Relaxed structures from a DFT study of N2H4 adsorbed on Ir(111), with a quarter layer of O in fcc hollows (2×2)

They can include metastable forms and reference structures, such as a clean host or a free molecule. Learned potentials proposed many of the starting structures, and made any amorphous part.

A slab (H4Ir64N2O4), relaxed in r2SCAN+rVV10 with the first 32 atoms held:
74
Lattice="10.8437 0 0 -5.4218 9.3909 0 0 0 25" pbc="T T F"
Ir 0 1.565 5
Ir 2.711 1.565 5
Ir 5.422 1.565 5
Ir 8.133 1.565 5
Ir -1.355 3.913 5
Ir 1.355 3.913 5
Ir 4.066 3.913 5
Ir 6.777 3.913 5
Ir -2.711 6.261 5
Ir 0 6.261 5
Ir 2.711 6.261 5
Ir 5.422 6.261 5
Ir -4.066 8.608 5
Ir -1.355 8.608 5
Ir 1.355 8.608 5
Ir 4.066 8.608 5
Ir 1.355 0.783 7.213
Ir 4.066 0.783 7.213
Ir 6.777 0.783 7.213
Ir 9.488 0.783 7.213
Ir 0 3.13 7.213
Ir 2.711 3.13 7.213
Ir 5.422 3.13 7.213
Ir 8.133 3.13 7.213
Ir -1.355 5.478 7.213
Ir 1.355 5.478 7.213
Ir 4.066 5.478 7.213
Ir 6.777 5.478 7.213
Ir -2.711 7.826 7.213
Ir 0 7.826 7.213
Ir 2.711 7.826 7.213
Ir 5.422 7.826 7.213
Ir -1.35 2.349 9.383
Ir 1.36 2.341 9.401
Ir 4.07 2.348 9.382
Ir 6.783 2.345 9.407
Ir -2.703 4.693 9.377
Ir 0.001 4.692 9.383
Ir 2.718 4.69 9.38
Ir 5.422 4.69 9.378
Ir -1.357 7.043 9.402
Ir 1.358 7.045 9.383
Ir 4.073 7.043 9.4
Ir -4.063 7.051 9.401
Ir -5.413 9.385 9.393
Ir -2.72 9.383 9.406
Ir 0.005 9.387 9.377
Ir 2.712 9.386 9.381
Ir 0.051 1.614 11.623
Ir 2.658 1.607 11.626
Ir 5.482 1.598 11.631
Ir 8.084 1.596 11.635
Ir -1.356 3.913 11.559
Ir 1.356 3.856 11.631
Ir 4.07 3.909 11.561
Ir 6.78 3.859 11.634
Ir -2.652 6.279 11.625
Ir -0.052 6.292 11.636
Ir 2.758 6.287 11.629
Ir 5.355 6.274 11.614
Ir 4.047 8.539 11.621
Ir -1.342 8.55 11.617
Ir 1.356 8.61 11.559
Ir -4.069 8.601 11.655
O 1.355 5.478 12.848
O 4.07 0.794 12.854
O 9.504 0.774 12.855
O 6.773 5.493 12.861
N -4.229 8.536 13.78
H 6.101 7.683 14
H -4.831 9.309 14.062
H -2.525 7.742 14.386
H -2.523 9.361 14.368
N -3.081 8.555 14.648

A slab (H4Ir64N2O4), relaxed in r2SCAN+rVV10 with the first 32 atoms held:
74
Lattice="10.8437 0 0 -5.4218 9.3909 0 0 0 25" pbc="T T F"
Ir 0 1.565 5
Ir 2.711 1.565 5
Ir 5.422 1.565 5
Ir 8.133 1.565 5
Ir -1.355 3.913 5
Ir 1.355 3.913 5
Ir 4.066 3.913 5
Ir 6.777 3.913 5
Ir -2.711 6.261 5
Ir 0 6.261 5
Ir 2.711 6.261 5
Ir 5.422 6.261 5
Ir -4.066 8.608 5
Ir -1.355 8.608 5
Ir 1.355 8.608 5
Ir 4.066 8.608 5
Ir 1.355 0.783 7.213
Ir 4.066 0.783 7.213
Ir 6.777 0.783 7.213
Ir 9.488 0.783 7.213
Ir 0 3.13 7.213
Ir 2.711 3.13 7.213
Ir 5.422 3.13 7.213
Ir 8.133 3.13 7.213
Ir -1.355 5.478 7.213
Ir 1.355 5.478 7.213
Ir 4.066 5.478 7.213
Ir 6.777 5.478 7.213
Ir -2.711 7.826 7.213
Ir 0 7.826 7.213
Ir 2.711 7.826 7.213
Ir 5.422 7.826 7.213
Ir 1.359 2.345 9.407
Ir 4.072 2.347 9.383
Ir 6.781 2.341 9.401
Ir -1.352 2.35 9.382
Ir -2.703 4.691 9.38
Ir 0 4.691 9.381
Ir 2.718 4.691 9.375
Ir 5.423 4.691 9.382
Ir -4.062 7.044 9.383
Ir -1.347 7.042 9.401
Ir 4.066 7.044 9.401
Ir 1.358 7.05 9.4
Ir -5.415 9.387 9.376
Ir -2.708 9.386 9.382
Ir 0.015 9.383 9.399
Ir 2.708 9.385 9.398
Ir 0.05 1.594 11.634
Ir 2.649 1.601 11.633
Ir 5.477 1.611 11.627
Ir 8.083 1.61 11.622
Ir -1.351 3.912 11.562
Ir 1.356 3.859 11.634
Ir 4.068 3.909 11.559
Ir 6.78 3.856 11.631
Ir -2.659 6.29 11.632
Ir -0.06 6.283 11.626
Ir 2.776 6.271 11.614
Ir 5.373 6.289 11.633
Ir -1.369 8.543 11.619
Ir 4.085 8.546 11.62
Ir -4.064 8.61 11.559
Ir 1.363 8.601 11.655
O 4.063 0.791 12.848
O 6.78 5.478 12.847
O 9.474 0.778 12.859
O 1.357 5.492 12.862
N 1.516 8.528 13.78
H 2.006 7.662 13.999
H 2.138 9.284 14.065
H 5.253 0.004 14.368
H -0.207 7.778 14.387
N 0.37 8.576 14.649

A slab (H4Ir64N2O4), relaxed in rev-vdW-DF2 with the first 32 atoms held:
74
Lattice="10.9141 0 0 -5.4571 9.4519 0 0 0 25.1625" pbc="T T F"
Ir 0 1.575 5.032
Ir 2.729 1.575 5.032
Ir 5.457 1.575 5.032
Ir 8.186 1.575 5.032
Ir -1.364 3.938 5.032
Ir 1.364 3.938 5.032
Ir 4.092 3.938 5.032
Ir 6.821 3.938 5.032
Ir -2.729 6.302 5.032
Ir 0 6.302 5.032
Ir 2.729 6.302 5.032
Ir 5.457 6.302 5.032
Ir -4.092 8.664 5.032
Ir -1.364 8.664 5.032
Ir 1.364 8.664 5.032
Ir 4.092 8.664 5.032
Ir 1.364 0.788 7.26
Ir 4.092 0.788 7.26
Ir 6.821 0.788 7.26
Ir 9.55 0.788 7.26
Ir 0 3.15 7.26
Ir 2.729 3.15 7.26
Ir 5.457 3.15 7.26
Ir 8.186 3.15 7.26
Ir -1.364 5.514 7.26
Ir 1.364 5.514 7.26
Ir 4.092 5.514 7.26
Ir 6.821 5.514 7.26
Ir -2.729 7.877 7.26
Ir 0 7.877 7.26
Ir 2.729 7.877 7.26
Ir 5.457 7.877 7.26
Ir -1.36 2.364 9.444
Ir 4.095 2.363 9.443
Ir -2.723 4.724 9.439
Ir 0.001 4.724 9.444
Ir 2.734 4.722 9.441
Ir 5.457 4.721 9.44
Ir 1.366 7.09 9.445
Ir 0.004 9.449 9.438
Ir 2.73 9.448 9.442
Ir 1.368 2.357 9.468
Ir 6.826 2.361 9.476
Ir -4.091 7.098 9.463
Ir -1.366 7.089 9.469
Ir 4.099 7.089 9.467
Ir -5.449 9.446 9.454
Ir -2.739 9.444 9.467
Ir -1.365 3.938 11.634
Ir 4.097 3.934 11.636
Ir 1.365 8.666 11.633
Ir 0.045 1.622 11.694
Ir 2.682 1.616 11.697
Ir 5.511 1.604 11.703
Ir 8.142 1.603 11.707
Ir 1.365 3.886 11.704
Ir 6.823 3.889 11.706
Ir -2.674 6.317 11.697
Ir -0.047 6.33 11.708
Ir 2.773 6.326 11.702
Ir 5.396 6.312 11.687
Ir -1.349 8.612 11.686
Ir 4.073 8.602 11.693
Ir -4.094 8.658 11.727
O 1.365 5.513 12.941
O 4.093 0.797 12.95
O 9.568 0.779 12.95
O 6.818 5.528 12.955
N -4.249 8.602 13.869
H 6.112 7.763 14.089
H -4.826 9.407 14.15
H -2.574 7.727 14.486
H -2.497 9.363 14.455
N -3.098 8.576 14.737

A slab (H4Ir64N2O4), relaxed in vdW-DF2 with the first 32 atoms held:
74
Lattice="11.2731 0 0 -5.6365 9.7628 0 0 0 25.99" pbc="T T F"
Ir 0 1.627 5.198
Ir 2.818 1.627 5.198
Ir 5.637 1.627 5.198
Ir 8.455 1.627 5.198
Ir -1.409 4.068 5.198
Ir 1.409 4.068 5.198
Ir 4.227 4.068 5.198
Ir 7.045 4.068 5.198
Ir -2.818 6.509 5.198
Ir 0 6.509 5.198
Ir 2.818 6.509 5.198
Ir 5.637 6.509 5.198
Ir -4.227 8.949 5.198
Ir -1.409 8.949 5.198
Ir 1.409 8.949 5.198
Ir 4.227 8.949 5.198
Ir 1.409 0.814 7.499
Ir 4.227 0.814 7.499
Ir 7.045 0.814 7.499
Ir 9.864 0.814 7.499
Ir 0 3.254 7.499
Ir 2.818 3.254 7.499
Ir 5.637 3.254 7.499
Ir 8.455 3.254 7.499
Ir -1.409 5.695 7.499
Ir 1.409 5.695 7.499
Ir 4.227 5.695 7.499
Ir 7.045 5.695 7.499
Ir -2.818 8.136 7.499
Ir 0 8.136 7.499
Ir 2.818 8.136 7.499
Ir 5.637 8.136 7.499
Ir -1.406 2.441 9.745
Ir 4.228 2.44 9.743
Ir -2.812 4.879 9.738
Ir 0 4.88 9.743
Ir 2.826 4.876 9.739
Ir 5.637 4.879 9.74
Ir 1.41 7.323 9.743
Ir 0.005 9.759 9.738
Ir 2.82 9.761 9.743
Ir 1.409 2.436 9.767
Ir 7.047 2.44 9.776
Ir -4.226 7.331 9.77
Ir -1.414 7.324 9.767
Ir 4.231 7.324 9.766
Ir -5.626 9.756 9.759
Ir -2.829 9.756 9.774
Ir -1.409 4.067 12.004
Ir 4.233 4.063 12.005
Ir 1.413 8.952 12.003
Ir 0.087 1.704 12.099
Ir 2.724 1.701 12.099
Ir 5.733 1.682 12.116
Ir 8.361 1.685 12.118
Ir 1.411 3.979 12.109
Ir 7.048 3.968 12.118
Ir -2.716 6.548 12.102
Ir 5.523 6.545 12.091
Ir -0.086 6.56 12.113
Ir 2.894 6.551 12.107
Ir -1.389 8.845 12.088
Ir 4.204 8.835 12.098
Ir -4.225 8.944 12.112
O 4.222 0.82 13.26
O 9.878 0.806 13.259
O 1.406 5.697 13.275
O 7.04 5.711 13.265
N -4.376 8.9 14.341
H 6.419 8.031 14.586
H -5.003 9.657 14.62
H 2.974 0.023 14.928
H -2.637 8.164 15.024
N -3.21 8.982 15.243

A slab (H4Ir64N2O4), relaxed in RPBE with the first 32 atoms held:
74
Lattice="10.9911 0 0 -5.4956 9.5186 0 0 0 25.34" pbc="T T F"
Ir 0 1.586 5.068
Ir 2.748 1.586 5.068
Ir 5.496 1.586 5.068
Ir 8.244 1.586 5.068
Ir -1.373 3.966 5.068
Ir 1.373 3.966 5.068
Ir 4.121 3.966 5.068
Ir 6.869 3.966 5.068
Ir -2.748 6.346 5.068
Ir 0 6.346 5.068
Ir 2.748 6.346 5.068
Ir 5.496 6.346 5.068
Ir -4.121 8.725 5.068
Ir -1.373 8.725 5.068
Ir 1.373 8.725 5.068
Ir 4.121 8.725 5.068
Ir 1.373 0.794 7.311
Ir 4.121 0.794 7.311
Ir 6.869 0.794 7.311
Ir 9.617 0.794 7.311
Ir 0 3.173 7.311
Ir 2.748 3.173 7.311
Ir 5.496 3.173 7.311
Ir 8.244 3.173 7.311
Ir -1.373 5.553 7.311
Ir 1.373 5.553 7.311
Ir 4.121 5.553 7.311
Ir 6.869 5.553 7.311
Ir -2.748 7.932 7.311
Ir 0 7.932 7.311
Ir 2.748 7.932 7.311
Ir 5.496 7.932 7.311
Ir -1.369 2.381 9.506
Ir 1.378 2.373 9.534
Ir 4.124 2.38 9.505
Ir 6.874 2.377 9.538
Ir -2.741 4.758 9.501
Ir 0.001 4.756 9.507
Ir 2.754 4.755 9.503
Ir 5.495 4.755 9.503
Ir -4.119 7.15 9.529
Ir -1.375 7.139 9.535
Ir 1.377 7.14 9.507
Ir 4.129 7.139 9.533
Ir -5.485 9.512 9.52
Ir -2.759 9.51 9.533
Ir 0.004 9.514 9.501
Ir 2.75 9.514 9.505
Ir -1.374 3.966 11.708
Ir 4.125 3.963 11.71
Ir 1.375 8.727 11.707
Ir 0.045 1.635 11.775
Ir 2.702 1.628 11.777
Ir 5.551 1.616 11.784
Ir 8.195 1.616 11.787
Ir 1.375 3.914 11.785
Ir 6.871 3.912 11.786
Ir -2.692 6.36 11.777
Ir -0.047 6.374 11.789
Ir 2.792 6.37 11.784
Ir 5.434 6.358 11.769
Ir -4.12 8.72 11.829
Ir -1.358 8.672 11.769
Ir 4.102 8.663 11.774
O 4.126 0.805 13.04
O 9.625 0.79 13.039
O 1.375 5.552 13.036
O 6.866 5.556 13.043
N -4.287 8.687 14.014
H 6.117 7.876 14.233
H -4.838 9.509 14.279
H -2.649 7.776 14.692
H -2.537 9.399 14.67
N -3.162 8.63 14.935
